Relaxed surfaces of MnSnPd2 (Fm-3m)

Miller indices refer to the conventional cell with roughly a = 6.4 Å. A slab's termination, or an adsorbate's site, needn't be the most stable one. Unless it was free, the lattice is the bulk crystal's, which may come from another functional.

A (110) slab (5 Mn, 10 Pd and 5 Sn atoms, net moment 22.7 μB), relaxed in r2SCAN:
20
Lattice="4.5181 0 0 0 6.3896 0 0 0 23.3163" pbc="T T F"
Sn 0 3.195 6.999
Mn 0 0 7.15
Pd 2.259 1.659 7.282
Pd 2.259 4.731 7.282
Sn 2.259 0 9.37
Pd 0 1.624 9.396
Mn 2.259 3.195 9.445
Pd 0 4.766 9.396
Mn 0 0 11.658
Pd 2.259 1.56 11.658
Sn 0 3.195 11.658
Pd 2.259 4.829 11.658
Sn 2.259 0 13.946
Pd 0 1.624 13.92
Mn 2.259 3.195 13.871
Pd 0 4.766 13.92
Pd 2.259 1.659 16.035
Pd 2.259 4.731 16.035
Mn 0 0 16.166
Sn 0 3.195 16.317

A (331) slab (14 Mn, 28 Pd and 14 Sn atoms, net moment 63.9 μB), relaxed in r2SCAN:
56
Lattice="9.0363 0 0 2.2591 9.847 0 0 0 24.5411" pbc="T T F"
Mn 2.248 9.705 7.484
Sn 2.245 6.564 7.738
Sn 6.76 6.698 7.932
Pd 4.422 8.091 7.884
Pd 9.103 8.112 7.868
Pd 4.525 5.218 8.437
Pd 9 5.234 8.398
Mn 2.241 3.672 8.549
Mn 6.778 3.677 8.583
Pd 9.03 2.18 8.898
Sn 2.308 0.669 9.015
Sn 6.723 0.66 9.078
Pd 4.515 2.248 9.095
Pd 6.762 8.915 9.594
Pd 2.232 8.617 9.851
Mn 4.525 7.193 10.279
Mn 8.99 7.213 10.263
Pd 2.221 5.675 10.469
Pd 6.767 5.633 10.591
Sn 9.026 4.137 10.83
Sn 4.487 4.185 10.91
Pd 2.24 2.61 11.113
Pd 6.756 2.62 11.185
Mn 9.017 1.075 11.369
Mn 4.51 1.075 11.491
Pd 4.482 9.48 11.643
Pd 9.039 9.483 11.719
Sn 6.765 7.86 12.163
Sn 2.271 7.688 12.378
Pd 9.034 6.065 12.822
Pd 4.554 6.068 12.898
Mn 2.267 4.626 13.051
Mn 6.796 4.626 13.173
Pd 4.537 3.091 13.428
Pd 9.058 3.081 13.356
Sn 2.291 1.516 13.631
Sn 6.788 1.564 13.711
Pd 9.046 0.068 13.95
Pd 4.556 0.026 14.072
Mn 9.082 8.335 14.278
Mn 4.511 8.355 14.262
Pd 6.804 6.931 14.69
Pd 2.274 6.633 14.947
Pd 2.262 3.453 15.446
Sn 4.469 5.032 15.526
Sn 9.09 5.041 15.464
Pd 6.783 3.52 15.643
Mn 4.537 2.029 15.993
Mn 9.036 2.024 15.958
Pd 2.252 0.483 16.104
Pd 6.813 0.467 16.143
Sn 2.276 8.85 16.609
Pd 8.97 7.436 16.673
Pd 4.615 7.457 16.658
Sn 6.791 8.984 16.803
Mn 6.788 5.843 17.057

A (211) slab (8 Mn, 16 Pd and 8 Sn atoms, net moment 36.2 μB), relaxed in r2SCAN:
32
Lattice="4.5181 0 0 0 11.0671 0 0 0 23.4099" pbc="T T F"
Sn 2.259 9.262 7.216
Mn 2.259 3.621 7.291
Pd 2.259 0.912 7.388
Pd 2.259 6.541 7.47
Sn 0 5.393 8.2
Pd 0 2.634 8.387
Mn 0 10.968 8.352
Pd 0 8.215 8.45
Sn 2.259 1.82 9.832
Pd 2.259 4.613 9.803
Mn 2.259 7.388 9.883
Pd 2.259 10.107 9.899
Pd 0 6.271 10.881
Pd 0 0.796 11.013
Mn 0 3.591 10.955
Sn 0 9.088 11.03
Pd 2.259 2.893 12.397
Sn 2.259 5.668 12.38
Mn 2.259 0.098 12.455
Pd 2.259 8.485 12.529
Pd 0 4.649 13.511
Mn 0 7.368 13.527
Sn 0 1.869 13.578
Pd 0 10.143 13.607
Pd 2.259 1.055 15.022
Pd 2.259 6.541 14.96
Mn 2.259 3.788 15.058
Sn 2.259 9.364 15.21
Pd 0 8.216 15.94
Pd 0 2.777 16.021
Mn 0 0.068 16.119
Sn 0 5.494 16.194

A (331) slab (7 Mn, 14 Pd and 7 Sn atoms, net moment 32 μB), relaxed in r2SCAN with the first 10 atoms held:
28
Lattice="4.5181 0 0 2.2591 9.847 0 0 0 24.1747" pbc="T T F"
Pd 2.259 5.701 10.438
Sn 4.518 4.146 10.805
Pd 2.259 2.591 11.171
Mn 4.518 1.037 11.538
Pd 4.518 9.329 11.904
Sn 2.259 7.774 12.271
Pd 4.518 6.219 12.637
Mn 2.259 4.664 13.003
Pd 4.518 3.11 13.37
Sn 2.259 1.555 13.736
Mn 2.259 9.727 7.353
Pd 4.518 8.195 7.711
Sn 2.259 6.653 7.75
Pd 4.518 5.232 8.358
Mn 2.259 3.639 8.571
Pd 4.518 2.11 9.011
Sn 2.259 0.606 9.158
Pd 2.259 8.773 9.783
Mn 4.518 7.25 10.128
Pd 2.259 9.837 14.071
Mn 4.518 8.292 14.371
Pd 2.259 6.7 14.904
Pd 2.259 3.596 15.432
Sn 4.518 5.151 15.355
Mn 4.518 2.069 15.943
Pd 2.259 0.488 16.156
Pd 4.518 7.465 16.73
Sn 2.259 8.896 16.727

A (531) slab (10 Mn, 20 Pd and 10 Sn atoms, net moment 45 μB), relaxed in r2SCAN with the first 16 atoms held:
40
Lattice="7.8256 0 0 -1.3043 7.7162 0 0 0 24.8104" pbc="T T F"
Sn 1.304 6.834 10.38
Pd 1.304 1.543 10.65
Mn 0 3.968 10.92
Pd 6.521 6.393 11.19
Sn 6.521 1.102 11.46
Pd 5.217 3.527 11.73
Mn 3.913 5.952 12
Pd 3.913 0.661 12.27
Sn 2.609 3.086 12.54
Pd 1.304 5.512 12.81
Mn 1.304 0.22 13.08
Pd 0 2.646 13.35
Sn 6.521 5.071 13.62
Pd 5.217 7.496 13.89
Mn 5.217 2.205 14.16
Pd 3.913 4.63 14.43
Sn 5.16 0.84 7.165
Pd 3.826 3.174 7.681
Mn 2.623 5.737 7.769
Pd 2.636 0.444 8.102
Sn 1.245 2.824 8.116
Pd 0.081 5.274 8.61
Mn 6.51 7.695 8.666
Pd 6.525 2.403 9.002
Sn 5.273 4.859 9.149
Pd 3.976 7.241 9.598
Mn 3.939 1.952 9.919
Pd 2.624 4.388 10.139
Sn 2.576 7.067 14.678
Pd 2.598 1.813 14.918
Mn 1.258 4.229 15.199
Pd -0.072 6.589 15.538
Sn -0.053 1.267 15.942
Pd 6.493 3.734 15.974
Mn 5.172 6.177 16.352
Pd 5.13 0.942 16.453
Pd 2.539 5.764 16.938
Sn 3.997 3.404 17.011
Mn 2.596 0.478 17.25
Pd 1.423 2.939 17.376

A (221) slab (10 Mn, 20 Pd and 10 Sn atoms, net moment 45.5 μB), relaxed in r2SCAN:
40
Lattice="4.5181 0 0 0 13.5544 0 0 0 24.9293" pbc="T T F"
Pd 2.259 4.311 7.5
Sn 0 2.905 7.657
Mn 2.259 9.781 7.952
Pd 2.259 1.538 8.356
Sn 2.259 6.777 8.517
Pd 0 8.311 8.484
Mn 0 0.047 8.702
Pd 0 5.302 9.17
Pd 2.259 12.175 9.253
Sn 0 10.707 9.615
Mn 2.259 3.743 9.952
Pd 0 2.268 10.436
Pd 2.259 8.945 10.443
Sn 2.259 0.794 10.908
Mn 0 7.498 10.955
Pd 2.259 6.073 11.248
Pd 0 12.854 11.43
Mn 2.259 11.299 11.832
Sn 0 4.574 11.869
Pd 0 9.844 12.29
Pd 2.259 2.957 12.639
Mn 0 1.502 13.097
Sn 2.259 8.227 13.06
Pd 2.259 13.502 13.5
Pd 0 6.728 13.682
Mn 2.259 5.303 13.975
Sn 0 12.008 14.021
Pd 0 3.856 14.486
Pd 2.259 10.533 14.493
Mn 0 9.059 14.977
Sn 2.259 2.094 15.315
Pd 0 0.626 15.677
Pd 2.259 7.499 15.759
Mn 2.259 12.755 16.227
Pd 2.259 4.49 16.446
Sn 0 6.025 16.413
Pd 0 11.263 16.573
Mn 0 3.021 16.977
Sn 2.259 9.897 17.273
Pd 0 8.491 17.429
